Relaxed surfaces of K3AuSi4 (Pmmn)

Miller indices refer to the conventional cell with roughly a = 6.6 Å, b = 12.0 Å, c = 6.0 Å. A slab's termination, or an adsorbate's site, needn't be the most stable one. Unless it was free, the lattice is the bulk crystal's, which may come from another functional.

A (010) slab with H added as an adsorbate (2 Au, 1 H, 6 K and 8 Si atoms), relaxed in RPBE with the first 10 atoms held:
17
Lattice="6.0095 0 0 0 6.8839 0 0 0 28.2738" pbc="T T F"
K 2.179 5.163 6.805
Si 4.973 5.163 8.504
K 0.296 1.721 9.469
Si 3.394 3.849 9.78
Au 1.166 5.163 9.834
Si 3.394 6.477 9.78
Si 4.95 5.163 11.087
K 4.022 1.721 12.627
K 1.988 5.163 13.147
Si 1.06 1.721 14.686
Au 4.807 1.826 15.941
Si 2.575 0.307 16
Si 2.575 3.032 15.98
H 2.455 4.663 15.955
K 5.664 5.199 16.319
Si 1.028 1.759 17.255
K 3.824 1.587 18.994

A (010) slab with H added as an adsorbate (2 Au, 1 H, 6 K and 8 Si atoms, net moment 0.2 μB), relaxed in RPBE with the first 10 atoms held:
17
Lattice="6.0095 0 0 0 6.8839 0 0 0 28.2738" pbc="T T F"
K 2.179 5.163 6.805
Si 4.973 5.163 8.504
K 0.296 1.721 9.469
Si 3.394 3.849 9.78
Au 1.166 5.163 9.834
Si 3.394 6.477 9.78
Si 4.95 5.163 11.087
K 4.022 1.721 12.627
K 1.988 5.163 13.147
Si 1.06 1.721 14.686
Si 2.72 0.389 15.93
Si 2.756 2.981 15.853
Au 4.902 1.705 16.029
K 5.698 5.085 16.384
Si 1.036 1.471 17.269
H 1.92 3.006 17.332
K 3.833 1.389 19.221

A (010) slab (2 Au, 6 K and 8 Si atoms), relaxed in RPBE with the first 10 atoms held:
16
Lattice="6.0095 0 0 0 6.8839 0 0 0 28.2738" pbc="T T F"
K 2.179 5.163 6.805
Si 4.973 5.163 8.504
K 0.296 1.721 9.469
Si 3.394 3.849 9.78
Au 1.166 5.163 9.834
Si 3.394 6.477 9.78
Si 4.95 5.163 11.087
K 4.022 1.721 12.627
K 1.988 5.163 13.147
Si 1.06 1.721 14.686
Au 4.842 1.718 15.94
Si 2.615 0.403 15.989
Si 2.616 3.032 15.997
K 5.717 5.152 16.302
Si 1.037 1.714 17.27
K 3.83 1.698 18.972
